Computed properties of Sr2Zn2In4SnPb (P4mm)

This crystal was built from SrZnIn2Sn (I4mm; itself a constructed crystal) by making a 1 + 1 superlattice of Sn and Pb (001) planes.

How was it computed?
The geometry is from r2SCAN (our DFT code, 500 eV cutoff) under symmetry constraints. Single-point runs followed with GAM (VASP). Values from PBEsol (our DFT code) and the machine-learned potential PET-OMat-S follow a separate relaxation.

Computing times, on virtual CPUs of a shared AMD EPYC server
Method | k-points | One run
r2SCAN (our DFT code) | 6×6×3 | 67 s on 1 CPU
r2SCAN (VASP) | 6×6×3 | not given
PBEsol (our DFT code) | 6×6×3 | 36 s on 1 CPU
GAM (VASP) | 6×6×3 | not given
SCAN (VASP) | 6×6×3 | not given
HSE06 (our DFT code) | 6×6×3 | 71 s on 6 CPUs
PET-OMat-S | n/a | under 1 s on 1 CPU
One run is the wall time to compute the 10-atom cell from scratch, at fixed geometry with those k-points, plus any analysis of its bands, orbitals and charges, which differs between methods.

GAM is a nonseparable gradient functional of the Minnesota family, made for molecules, including those with transition metals. The density of states is a broadened average over interpolated bands, and can be 20% or more from the value at the Fermi level itself. A review of the runs doubts the density of states from r2SCAN (our DFT code), PBEsol (our DFT code), GAM (VASP), SCAN (VASP) and HSE06 (our DFT code), as the k-mesh, or the interpolation on it, may be too coarse.

What does the calculation predict?
Formation energy (eV/atom): r2SCAN gives −0.376, PBEsol gives −0.307, PET-OMat-S gives −0.294
Volume per atom (Å³): r2SCAN gives 27.06, PBEsol gives 26.38, PET-OMat-S gives 28.10
Bulk modulus (GPa): PBEsol gives 44
Density of states within 0.4 eV of E_F (states/eV per atom): r2SCAN gives 0.27, PBEsol gives 0.33, GAM gives 0.38

It has no band gap in r2SCAN. It has none in HSE06 either.

What is known of its stability?
At 0 K, PBEsol finds no imaginary vibration at the zone centre, though PET-OMat-S finds a vibration that is very soft or unstable.

Where are the atoms?
The crystal is tetragonal (P4mm). Its primitive cell in POSCAR format:
Sr2Zn2In4SnPb
1.0
4.7838 0 0
0 4.7838 0
0 0 11.8231
Zn Sr In Pb Sn
2 2 4 1 1
Direct
0.5 0.5 0.1256
0 0 0.6337
0 0 0.0021
0.5 0.5 0.5058
0 0.5 0.2402
0.5 0 0.7464
0.5 0 0.2402
0 0.5 0.7464
0 0 0.404
0.5 0.5 0.9023